Relaxed structures from a DFT study of Cd at the Σ9 (221)[1-10] symmetric tilt grain boundary in fcc Al

They can include metastable forms and reference structures, such as a clean host or a free molecule. Learned potentials proposed many of the starting structures, and made any amorphous part.

A periodic cell (Al159Cd), relaxed in r2SCAN with the first 24 atoms held:
160
Lattice="5.6493 8.4739 0 -5.6493 8.4739 0 0 0 27.4656" pbc="T T T"
Al -1.412 5.202 0.599
Al 1.412 5.202 0.599
Al -1.412 13.676 0.599
Al 1.412 13.676 0.599
Al -2.824 7.484 1.236
Al 0 7.484 1.236
Al 2.824 7.484 1.236
Al 0 15.958 1.236
Al -4.237 9.915 1.793
Al -1.412 9.915 1.793
Al 1.412 9.915 1.793
Al 4.237 9.915 1.793
Al -2.824 5.678 25.673
Al 0 5.678 25.673
Al 2.824 5.678 25.673
Al 0 14.152 25.673
Al -1.412 3.247 26.23
Al 1.412 3.247 26.23
Al -1.412 11.721 26.23
Al 1.412 11.721 26.23
Al 0 0.965 26.867
Al -2.825 9.439 26.867
Al 0 9.439 26.867
Al 2.825 9.439 26.867
Al -0.002 3.745 2.504
Al -2.828 12.22 2.504
Al -0.001 12.22 2.505
Al 2.823 12.22 2.506
Al -1.415 6.109 3.241
Al 1.409 6.109 3.241
Al -1.415 14.584 3.241
Al 1.411 14.583 3.241
Al -0.005 0.021 3.838
Al -2.828 8.493 3.838
Al -0.004 8.494 3.837
Al 2.82 8.496 3.837
Al -1.418 2.35 4.52
Al 1.406 2.35 4.519
Al -1.419 10.825 4.518
Al 1.408 10.825 4.519
Al -2.829 4.697 5.195
Al -0.007 4.697 5.194
Al 2.818 4.698 5.193
Al -0.006 13.172 5.193
Al -4.245 7.08 5.852
Al -1.422 7.077 5.855
Al 1.403 7.08 5.853
Al 4.227 7.081 5.851
Al -0.013 0.955 6.514
Al -2.836 9.429 6.512
Al -0.012 9.43 6.513
Al 2.813 9.43 6.516
Al -1.425 3.303 7.195
Al 1.4 3.306 7.194
Al -1.425 11.781 7.188
Al 1.399 11.781 7.192
Al 2.81 5.656 7.849
Al -0.016 14.13 7.85
Al -2.84 5.651 7.853
Al -0.014 5.65 7.853
Al -4.254 8.032 8.505
Al -1.431 8.033 8.505
Al 1.391 8.034 8.504
Al 4.219 8.034 8.509
Al -0.016 1.911 9.189
Al -2.84 10.384 9.179
Al -0.022 10.385 9.179
Al 2.804 10.386 9.188
Al -1.432 4.238 9.877
Al 1.396 4.24 9.887
Al -1.431 12.714 9.867
Al 1.388 12.714 9.887
Al -2.841 6.618 10.464
Al -0.028 6.619 10.465
Al 2.791 6.624 10.466
Al -0.012 15.097 10.464
Al -4.25 8.981 11.172
Al -1.435 8.979 11.185
Al 1.381 8.982 11.173
Al 4.215 8.986 11.187
Al -0.018 2.814 11.92
Al -2.852 11.259 11.916
Al -0.015 11.264 11.914
Al 2.803 11.29 11.918
Al -1.436 5.245 12.494
Al 1.341 5.262 12.508
Al 1.435 13.734 12.505
Cd -1.439 13.753 12.679
Al -2.837 7.539 13.106
Al -0.04 7.539 13.105
Al 2.754 7.612 13.111
Al 0.017 16.086 13.112
Al -1.423 3.264 14.317
Al 1.409 3.255 14.314
Al 1.394 11.728 14.313
Al -1.423 11.628 14.357
Al -0.016 0.994 15.001
Al -2.855 9.419 14.999
Al 0.006 9.418 14.998
Al 2.819 9.467 15
Al -4.258 7 15.503
Al -1.428 7.002 15.506
Al 1.4 6.999 15.503
Al 4.219 7.033 15.511
Al -2.839 4.707 16.234
Al -0.008 4.708 16.234
Al 2.822 4.702 16.231
Al -0.02 13.177 16.232
Al -1.424 2.359 16.99
Al 1.404 2.354 16.986
Al -1.425 10.806 17
Al 1.397 10.826 16.987
Al -2.837 8.432 17.582
Al -0.009 8.432 17.581
Al 2.813 8.441 17.579
Al -0.011 16.915 17.579
Al -1.421 6.106 18.255
Al 1.406 6.105 18.253
Al -1.422 14.581 18.254
Al 1.4 14.578 18.253
Al -0.008 3.769 18.937
Al -2.833 12.242 18.934
Al -0.012 12.241 18.935
Al 2.814 12.243 18.937
Al -4.245 9.866 19.603
Al -1.421 9.863 19.61
Al 1.402 9.867 19.603
Al 4.228 9.866 19.604
Al -2.832 7.516 20.265
Al -0.006 7.516 20.265
Al 2.817 7.517 20.264
Al -0.007 15.991 20.263
Al -1.418 5.171 20.936
Al 1.407 5.171 20.935
Al -1.418 13.644 20.935
Al 1.405 13.645 20.935
Al -0.003 2.82 21.597
Al -2.828 11.295 21.597
Al -0.003 11.295 21.598
Al 2.82 11.294 21.598
Al -4.24 8.92 22.266
Al -1.415 8.921 22.268
Al 1.41 8.921 22.266
Al 4.234 8.92 22.266
Al -2.83 6.58 22.941
Al -0.004 6.58 22.941
Al 2.82 6.58 22.94
Al -0.004 15.053 22.94
Al -1.415 4.247 23.624
Al 1.41 4.247 23.624
Al -1.415 12.72 23.623
Al 1.411 12.721 23.624
Al 0 1.869 24.22
Al -2.824 10.344 24.22
Al 0.001 10.343 24.219
Al 2.824 10.343 24.22
Al -4.238 7.981 24.957
Al -1.414 7.981 24.958
Al 1.411 7.98 24.957
Al 4.235 7.981 24.958

A periodic cell (Al159Cd), relaxed in r2SCAN with the first 24 atoms held:
160
Lattice="5.6493 8.4739 0 -5.6493 8.4739 0 0 0 27.4656" pbc="T T T"
Al -1.412 5.202 0.599
Al 1.412 5.202 0.599
Al -1.412 13.676 0.599
Al 1.412 13.676 0.599
Al -2.824 7.484 1.236
Al 0 7.484 1.236
Al 2.824 7.484 1.236
Al 0 15.958 1.236
Al -4.237 9.915 1.793
Al -1.412 9.915 1.793
Al 1.412 9.915 1.793
Al 4.237 9.915 1.793
Al -2.824 5.678 25.673
Al 0 5.678 25.673
Al 2.824 5.678 25.673
Al 0 14.152 25.673
Al -1.412 3.247 26.23
Al 1.412 3.247 26.23
Al -1.412 11.721 26.23
Al 1.412 11.721 26.23
Al 0 0.965 26.867
Al -2.825 9.439 26.867
Al 0 9.439 26.867
Al 2.825 9.439 26.867
Al -0.001 3.742 2.504
Al -2.827 12.216 2.503
Al -0.002 12.214 2.502
Al 2.823 12.215 2.503
Al -1.413 6.102 3.239
Al 1.411 6.105 3.24
Al -1.415 14.579 3.24
Al 1.411 14.575 3.239
Al -0.004 0.01 3.836
Al -2.829 8.483 3.834
Al -0.003 8.484 3.836
Al 2.821 8.484 3.838
Al -1.418 2.336 4.519
Al 1.407 2.338 4.515
Al -1.417 10.812 4.514
Al 1.408 10.809 4.52
Al -2.829 4.679 5.191
Al -0.004 4.682 5.188
Al 2.819 4.685 5.187
Al -0.004 13.155 5.19
Al -4.245 7.06 5.845
Al -1.419 7.06 5.847
Al 1.405 7.061 5.855
Al 4.229 7.062 5.854
Al -0.012 0.935 6.516
Al -2.835 9.407 6.504
Al -0.01 9.409 6.516
Al 2.814 9.407 6.518
Al -1.423 3.281 7.192
Al 1.403 3.285 7.18
Al -1.424 11.759 7.181
Al 1.401 11.756 7.192
Al -2.837 5.625 7.846
Al -0.011 5.626 7.845
Al 2.812 5.63 7.847
Al -0.014 14.098 7.847
Al -4.256 7.997 8.494
Al -1.427 7.998 8.494
Al 1.399 8.005 8.517
Al 4.22 8.003 8.518
Al -0.017 1.883 9.187
Al -2.841 10.345 9.153
Al -0.015 10.358 9.19
Al 2.81 10.352 9.192
Al -1.432 4.21 9.872
Al 1.392 4.212 9.865
Al -1.424 12.684 9.862
Al 1.398 12.682 9.872
Al -2.844 6.578 10.46
Al -0.009 6.571 10.464
Al 2.808 6.57 10.481
Al -0.026 15.043 10.461
Al -4.295 8.885 11.142
Al -1.393 8.888 11.142
Al 1.402 8.949 11.199
Al 4.209 8.948 11.2
Al -0.066 2.794 11.927
Al 0.028 11.265 11.924
Al 2.807 11.266 11.927
Cd -2.845 11.105 12.038
Al -1.439 5.237 12.489
Al 1.369 5.247 12.509
Al -1.406 13.722 12.508
Al 1.401 13.712 12.488
Al -2.846 7.533 13.11
Al -0.028 7.527 13.118
Al 2.804 7.51 13.125
Al -0.016 15.998 13.119
Al -1.43 3.29 14.331
Al 1.407 11.763 14.331
Al 1.361 3.325 14.384
Al -1.387 11.798 14.383
Al -0.014 1.003 14.959
Al -2.839 9.488 14.974
Al -0.013 9.478 14.958
Al 2.812 9.472 14.955
Al -4.25 7.048 15.512
Al -1.434 7.047 15.513
Al 1.393 7.041 15.512
Al 4.222 7.041 15.512
Al -2.838 4.743 16.247
Al 2.811 4.745 16.264
Al -0.028 4.751 16.268
Al 0.002 13.226 16.269
Al -1.429 2.373 16.977
Al 1.397 2.373 16.992
Al -1.426 10.846 16.992
Al 1.398 10.846 16.977
Al -2.837 8.47 17.575
Al -0.013 8.467 17.569
Al 2.812 8.468 17.566
Al 5.638 8.469 17.569
Al -1.426 6.139 18.267
Al 1.401 6.139 18.266
Al -1.422 14.612 18.266
Al 1.405 14.614 18.266
Al -0.014 3.79 18.941
Al -2.837 12.264 18.941
Al -0.01 12.265 18.942
Al 2.813 12.264 18.936
Al -4.248 9.887 19.606
Al -1.423 9.887 19.606
Al 1.401 9.889 19.6
Al 4.227 9.889 19.6
Al -2.833 7.54 20.267
Al -0.008 7.539 20.265
Al 2.816 7.539 20.264
Al -0.008 16.013 20.265
Al -1.42 5.189 20.937
Al 1.405 5.188 20.939
Al -1.42 13.662 20.939
Al 1.405 13.663 20.938
Al -0.006 2.837 21.599
Al -2.83 11.31 21.6
Al -0.005 11.31 21.6
Al 2.819 11.311 21.598
Al -4.24 8.935 22.268
Al -1.415 8.935 22.268
Al 1.409 8.935 22.267
Al 4.234 8.936 22.267
Al -2.83 6.592 22.941
Al -0.004 6.592 22.94
Al 2.82 6.592 22.941
Al -0.004 15.065 22.941
Al -1.416 4.257 23.623
Al 1.409 4.256 23.624
Al -1.415 12.73 23.624
Al 1.409 12.73 23.624
Al 0 1.878 24.22
Al -2.825 10.35 24.22
Al 0 10.35 24.22
Al 2.824 10.351 24.22
Al -4.238 7.985 24.958
Al -1.414 7.985 24.958
Al 1.41 7.985 24.958
Al 4.235 7.985 24.958

A periodic cell (Al159Cd), relaxed in r2SCAN with the first 24 atoms held:
160
Lattice="5.6493 8.4739 0 -5.6493 8.4739 0 0 0 27.4656" pbc="T T T"
Al -1.412 5.202 0.599
Al 1.412 5.202 0.599
Al -1.412 13.676 0.599
Al 1.412 13.676 0.599
Al -2.824 7.484 1.236
Al 0 7.484 1.236
Al 2.824 7.484 1.236
Al 0 15.958 1.236
Al -4.237 9.915 1.793
Al -1.412 9.915 1.793
Al 1.412 9.915 1.793
Al 4.237 9.915 1.793
Al -2.824 5.678 25.673
Al 0 5.678 25.673
Al 2.824 5.678 25.673
Al 0 14.152 25.673
Al -1.412 3.247 26.23
Al 1.412 3.247 26.23
Al -1.412 11.721 26.23
Al 1.412 11.721 26.23
Al 0 0.965 26.867
Al -2.825 9.439 26.867
Al 0 9.439 26.867
Al 2.825 9.439 26.867
Al -0.003 3.745 2.5
Al -2.826 12.219 2.501
Al 0 12.219 2.503
Al 2.824 12.217 2.501
Al -1.415 6.104 3.239
Al 1.41 6.104 3.237
Al -1.413 14.579 3.239
Al 1.411 14.579 3.242
Al -0.003 0.011 3.835
Al -2.827 8.485 3.835
Al -0.004 8.486 3.834
Al 2.82 8.488 3.834
Al -1.418 2.344 4.514
Al 1.409 2.341 4.515
Al -1.415 10.816 4.514
Al 1.409 10.818 4.513
Al -2.829 4.69 5.19
Al -0.006 4.687 5.188
Al 2.82 4.686 5.185
Al -0.003 13.162 5.189
Al 1.403 7.067 5.848
Al 4.231 7.067 5.848
Al -4.243 7.065 5.854
Al -1.42 7.066 5.854
Al -0.01 0.94 6.509
Al -2.834 9.412 6.511
Al -0.009 9.416 6.507
Al 2.814 9.417 6.509
Al -1.423 3.291 7.182
Al 1.404 3.287 7.179
Al -1.423 11.761 7.179
Al 1.402 11.764 7.183
Al -2.838 5.635 7.847
Al -0.013 5.635 7.846
Al 2.811 5.633 7.834
Al -0.012 14.11 7.846
Al -4.251 8.016 8.513
Al -1.428 8.016 8.512
Al 1.398 8.016 8.5
Al 4.221 8.017 8.502
Al -0.009 1.89 9.172
Al -2.84 10.359 9.182
Al -0.02 10.364 9.172
Al 2.81 10.365 9.173
Al -1.428 4.216 9.865
Al 1.393 4.21 9.854
Al -1.427 12.686 9.855
Al 1.397 12.69 9.865
Al 2.808 6.584 10.43
Al -2.843 6.596 10.467
Al -0.021 6.597 10.462
Al -0.015 15.074 10.463
Al -4.254 8.957 11.199
Al -1.432 8.959 11.2
Al 1.38 8.967 11.156
Al 4.234 8.965 11.154
Al -0.024 2.777 11.913
Al -2.844 11.259 11.911
Al -0.01 11.252 11.914
Al 2.808 11.257 11.903
Al 1.367 5.184 12.436
Al -1.404 13.658 12.436
Al -1.437 5.209 12.478
Al 1.398 13.685 12.477
Al -2.845 7.493 13.118
Al -0.068 7.493 13.124
Al 0.026 15.966 13.121
Cd 2.805 7.521 13.164
Al -1.425 3.258 14.319
Al 1.403 3.276 14.316
Al 1.404 11.733 14.319
Al -1.423 11.751 14.317
Al -0.007 0.989 14.966
Al -2.836 9.462 14.955
Al -0.018 9.46 14.966
Al 2.811 9.494 15.052
Al -4.247 7.032 15.525
Al -1.434 7.034 15.524
Al 1.369 7.053 15.592
Al 4.243 7.05 15.591
Al -2.836 4.726 16.234
Al -0.013 4.728 16.234
Al 2.812 4.739 16.242
Al -0.012 13.2 16.237
Al -1.416 2.379 16.997
Al 1.402 2.369 16.975
Al -1.429 10.843 16.977
Al 1.39 10.853 16.998
Al -2.837 8.467 17.573
Al -0.017 8.472 17.588
Al 2.813 8.467 17.61
Al 5.643 8.474 17.591
Al -1.422 6.13 18.256
Al 1.402 6.126 18.276
Al -1.423 14.599 18.278
Al 1.401 14.603 18.257
Al -0.008 3.789 18.938
Al -2.835 12.262 18.935
Al -0.014 12.261 18.94
Al 2.813 12.264 18.938
Al -4.243 9.889 19.609
Al -1.425 9.889 19.609
Al 1.401 9.889 19.615
Al 4.229 9.888 19.613
Al -2.833 7.536 20.266
Al -0.009 7.537 20.27
Al 2.817 7.534 20.276
Al -0.007 16.01 20.271
Al -1.418 5.186 20.939
Al 1.407 5.184 20.942
Al -1.42 13.658 20.942
Al 1.404 13.66 20.94
Al -0.003 2.835 21.601
Al -2.829 11.31 21.6
Al -0.005 11.31 21.602
Al 2.821 11.308 21.601
Al -4.241 8.935 22.268
Al -1.416 8.935 22.268
Al 1.409 8.934 22.271
Al 4.235 8.934 22.271
Al -2.83 6.592 22.943
Al -0.005 6.59 22.943
Al 2.82 6.588 22.944
Al -0.004 15.064 22.943
Al -1.415 4.254 23.626
Al 1.411 4.252 23.626
Al -1.416 12.726 23.625
Al 1.408 12.728 23.626
Al 0 1.874 24.223
Al 0 10.349 24.222
Al 2.825 10.349 24.222
Al -2.825 10.35 24.221
Al -4.238 7.985 24.959
Al -1.414 7.984 24.959
Al 1.41 7.984 24.961
Al 4.237 7.985 24.959

A periodic cell (Al159Cd), relaxed in r2SCAN with the first 24 atoms held:
160
Lattice="5.6493 8.4739 0 -5.6493 8.4739 0 0 0 27.4656" pbc="T T T"
Al -1.412 5.202 0.599
Al 1.412 5.202 0.599
Al -1.412 13.676 0.599
Al 1.412 13.676 0.599
Al -2.824 7.484 1.236
Al 0 7.484 1.236
Al 2.824 7.484 1.236
Al 0 15.958 1.236
Al -4.237 9.915 1.793
Al -1.412 9.915 1.793
Al 1.412 9.915 1.793
Al 4.237 9.915 1.793
Al -2.824 5.678 25.673
Al 0 5.678 25.673
Al 2.824 5.678 25.673
Al 0 14.152 25.673
Al -1.412 3.247 26.23
Al 1.412 3.247 26.23
Al -1.412 11.721 26.23
Al 1.412 11.721 26.23
Al 0 0.965 26.867
Al -2.825 9.439 26.867
Al 0 9.439 26.867
Al 2.825 9.439 26.867
Al -0.001 3.747 2.505
Al -2.825 12.221 2.504
Al -0.002 12.221 2.505
Al 2.824 12.22 2.505
Al -1.414 6.109 3.24
Al 1.412 6.111 3.244
Al -1.414 14.585 3.243
Al 1.41 14.585 3.243
Al -0.003 0.017 3.84
Al -2.828 8.493 3.837
Al -0.002 8.493 3.837
Al 2.823 8.491 3.84
Al -1.416 2.346 4.52
Al 1.408 2.348 4.516
Al -1.417 10.824 4.515
Al 1.409 10.821 4.517
Al -2.827 4.693 5.191
Al -0.005 4.695 5.192
Al 2.821 4.696 5.193
Al -0.004 13.169 5.193
Al -4.242 7.077 5.859
Al -1.419 7.076 5.852
Al 1.405 7.077 5.86
Al 4.23 7.076 5.861
Al -0.007 0.949 6.521
Al -2.833 9.427 6.512
Al -0.01 9.427 6.512
Al 2.815 9.422 6.521
Al -1.422 3.295 7.189
Al 1.4 3.302 7.183
Al -1.422 11.777 7.185
Al 1.406 11.774 7.184
Al -2.834 5.645 7.847
Al -0.012 5.645 7.848
Al 2.813 5.651 7.853
Al -0.01 14.125 7.854
Al -4.247 8.03 8.529
Al -1.425 8.022 8.502
Al 1.395 8.031 8.53
Al 4.224 8.027 8.525
Al -0.016 1.9 9.191
Al -2.848 10.388 9.172
Al -0.003 10.388 9.168
Al 2.813 10.374 9.19
Al -1.428 4.226 9.865
Al 1.392 4.233 9.858
Al -1.426 12.712 9.863
Al 1.404 12.707 9.858
Al -2.852 6.583 10.47
Al -0.004 6.588 10.471
Al 2.811 6.609 10.476
Al -0.018 15.082 10.477
Al -4.287 8.976 11.229
Al 1.432 8.972 11.225
Al 4.22 8.97 11.215
Cd -1.429 9.016 11.356
Al -0.023 2.812 11.912
Al 2.815 11.287 11.909
Al -2.876 11.36 11.903
Al 0.018 11.362 11.904
Al -1.429 5.218 12.48
Al 1.4 5.229 12.484
Al -1.428 13.714 12.5
Al 1.391 13.702 12.486
Al 2.811 7.502 13.132
Al -0.022 15.977 13.13
Al -2.878 7.44 13.184
Al 0.015 7.44 13.184
Al 1.401 3.246 14.314
Al -1.423 3.252 14.315
Al -1.425 11.713 14.307
Al 1.401 11.719 14.313
Al -0.014 0.972 14.968
Al -2.839 9.435 14.978
Al -0.012 9.435 14.979
Al 2.814 9.445 14.971
Al -4.266 7.016 15.546
Al -1.429 7.02 15.542
Al 1.409 7.014 15.548
Al 4.221 7.013 15.519
Al -2.837 4.71 16.233
Al -0.012 4.709 16.235
Al 2.814 4.702 16.229
Al -0.015 13.177 16.227
Al 1.398 2.348 16.976
Al -1.426 2.35 16.976
Al -1.426 10.822 16.978
Al 1.399 10.822 16.977
Al -2.837 8.445 17.582
Al -0.011 8.444 17.582
Al 2.815 8.446 17.581
Al -0.015 16.921 17.579
Al -1.422 6.107 18.259
Al 1.402 6.106 18.26
Al -1.423 14.581 18.254
Al 1.402 14.581 18.258
Al -0.012 3.769 18.931
Al -2.837 12.241 18.93
Al -0.011 12.241 18.928
Al 2.813 12.243 18.931
Al -4.248 9.871 19.601
Al -1.423 9.87 19.602
Al 1.402 9.871 19.602
Al 4.226 9.872 19.603
Al -2.832 7.52 20.263
Al -0.008 7.519 20.263
Al 2.817 7.519 20.264
Al -0.008 15.994 20.263
Al -1.42 5.171 20.935
Al 1.405 5.171 20.935
Al -1.419 13.644 20.934
Al 1.406 13.644 20.935
Al -0.005 2.824 21.596
Al -2.83 11.297 21.595
Al -0.005 11.296 21.595
Al 2.819 11.297 21.596
Al -4.24 8.925 22.265
Al -1.415 8.924 22.266
Al 1.409 8.924 22.265
Al 4.234 8.924 22.265
Al -2.829 6.581 22.939
Al -0.004 6.58 22.939
Al 2.82 6.581 22.94
Al -0.005 15.056 22.94
Al -1.416 4.247 23.622
Al 1.409 4.248 23.623
Al -1.415 12.722 23.623
Al 1.409 12.721 23.623
Al -0.001 1.87 24.218
Al -2.826 10.345 24.218
Al 0 10.344 24.218
Al 2.824 10.344 24.218
Al -4.238 7.981 24.957
Al -1.414 7.981 24.956
Al 1.411 7.981 24.956
Al 4.236 7.981 24.957

A periodic cell (Al159Cd), relaxed in r2SCAN with the first 24 atoms held:
160
Lattice="5.6493 8.4739 0 -5.6493 8.4739 0 0 0 27.4656" pbc="T T T"
Al -1.412 5.202 0.599
Al 1.412 5.202 0.599
Al -1.412 13.676 0.599
Al 1.412 13.676 0.599
Al -2.824 7.484 1.236
Al 0 7.484 1.236
Al 2.824 7.484 1.236
Al 0 15.958 1.236
Al -4.237 9.915 1.793
Al -1.412 9.915 1.793
Al 1.412 9.915 1.793
Al 4.237 9.915 1.793
Al -2.824 5.678 25.673
Al 0 5.678 25.673
Al 2.824 5.678 25.673
Al 0 14.152 25.673
Al -1.412 3.247 26.23
Al 1.412 3.247 26.23
Al -1.412 11.721 26.23
Al 1.412 11.721 26.23
Al 0 0.965 26.867
Al -2.825 9.439 26.867
Al 0 9.439 26.867
Al 2.825 9.439 26.867
Al -0.002 3.743 2.509
Al -2.827 12.219 2.504
Al 0.001 12.219 2.503
Al 2.823 12.217 2.509
Al -1.414 6.105 3.245
Al 1.411 6.108 3.241
Al -1.414 14.585 3.241
Al 1.413 14.581 3.241
Al -0.004 0.017 3.839
Al -2.827 8.489 3.837
Al -0.003 8.489 3.838
Al 2.823 8.492 3.838
Al -1.417 2.344 4.526
Al 1.407 2.345 4.524
Al -1.417 10.817 4.512
Al 1.409 10.819 4.524
Al -2.828 4.689 5.198
Al -0.006 4.689 5.198
Al 2.818 4.694 5.189
Al -0.003 13.168 5.19
Al 1.399 7.074 5.848
Al -4.241 7.073 5.851
Al -1.421 7.069 5.857
Al 4.228 7.073 5.854
Al -0.011 0.943 6.524
Al -2.835 9.415 6.517
Al -0.011 9.414 6.518
Al 2.815 9.417 6.522
Al -1.422 3.29 7.201
Al 1.401 3.292 7.2
Al -1.423 11.758 7.158
Al 1.401 11.768 7.201
Al 2.796 5.659 7.833
Al 0.006 14.134 7.829
Al -2.833 5.64 7.857
Al -0.016 5.64 7.858
Al -4.251 8.013 8.512
Al -1.427 8.015 8.516
Al 1.398 8.012 8.515
Al 4.223 8.014 8.523
Al -0.018 1.885 9.199
Al -2.861 10.33 9.182
Al 0.005 10.335 9.186
Al 2.813 10.362 9.198
Al -1.428 4.222 9.883
Al 1.355 4.224 9.892
Cd -1.427 12.69 9.927
Al 1.439 12.693 9.89
Al -2.84 6.607 10.477
Al -0.019 6.605 10.476
Al 2.788 6.636 10.493
Al 0 15.115 10.497
Al -4.252 8.975 11.209
Al -1.43 8.967 11.205
Al 1.394 8.974 11.207
Al 4.22 8.98 11.216
Al -0.017 2.805 11.935
Al 2.811 11.277 11.935
Al -2.859 11.229 12.002
Al 0.001 11.228 11.999
Al -1.428 5.227 12.497
Al 1.396 5.228 12.499
Al 1.396 13.707 12.504
Al -1.431 13.737 12.6
Al -2.843 7.509 13.117
Al -0.023 7.507 13.12
Al 2.797 7.532 13.123
Al -0.011 16.009 13.121
Al -1.422 3.265 14.332
Al 1.392 3.272 14.345
Al -1.423 11.728 14.349
Al 1.413 11.743 14.346
Al -0.014 0.984 14.976
Al -2.84 9.452 14.962
Al -0.008 9.451 14.964
Al 2.815 9.456 14.977
Al -4.252 7.018 15.509
Al -1.428 7.022 15.511
Al 1.396 7.021 15.513
Al 4.222 7.018 15.507
Al -2.834 4.722 16.248
Al -0.015 4.723 16.247
Al 2.812 4.719 16.244
Al -0.011 13.192 16.247
Al -1.426 2.357 16.985
Al 1.401 2.354 16.982
Al -1.424 10.823 16.983
Al 1.399 10.826 16.984
Al -2.836 8.448 17.57
Al -0.011 8.447 17.571
Al 2.814 8.446 17.574
Al -0.011 16.919 17.573
Al -1.422 6.119 18.259
Al 1.403 6.118 18.258
Al -1.421 14.59 18.258
Al 1.403 14.591 18.259
Al -0.01 3.775 18.936
Al -2.834 12.248 18.935
Al -0.011 12.247 18.935
Al 2.813 12.248 18.936
Al -4.245 9.871 19.602
Al -1.421 9.872 19.602
Al 1.403 9.872 19.602
Al 4.228 9.872 19.603
Al -2.832 7.524 20.262
Al -0.007 7.524 20.262
Al 2.817 7.523 20.264
Al -0.007 15.996 20.264
Al -1.42 5.177 20.936
Al 1.407 5.177 20.935
Al -1.418 13.65 20.936
Al 1.405 13.649 20.936
Al -0.004 2.825 21.597
Al -2.829 11.3 21.597
Al -0.003 11.299 21.596
Al 2.82 11.299 21.597
Al -4.239 8.925 22.266
Al -1.415 8.926 22.265
Al 1.41 8.926 22.266
Al 4.234 8.926 22.266
Al -2.83 6.584 22.94
Al -0.005 6.584 22.94
Al 2.82 6.584 22.94
Al -0.004 15.057 22.94
Al -1.415 4.25 23.623
Al 1.409 4.25 23.624
Al -1.415 12.723 23.623
Al 1.41 12.723 23.622
Al 0.001 1.872 24.22
Al -2.825 10.346 24.219
Al 0.001 10.345 24.218
Al 2.825 10.346 24.22
Al -4.239 7.983 24.958
Al -1.413 7.983 24.958
Al 1.411 7.982 24.957
Al 4.236 7.982 24.957
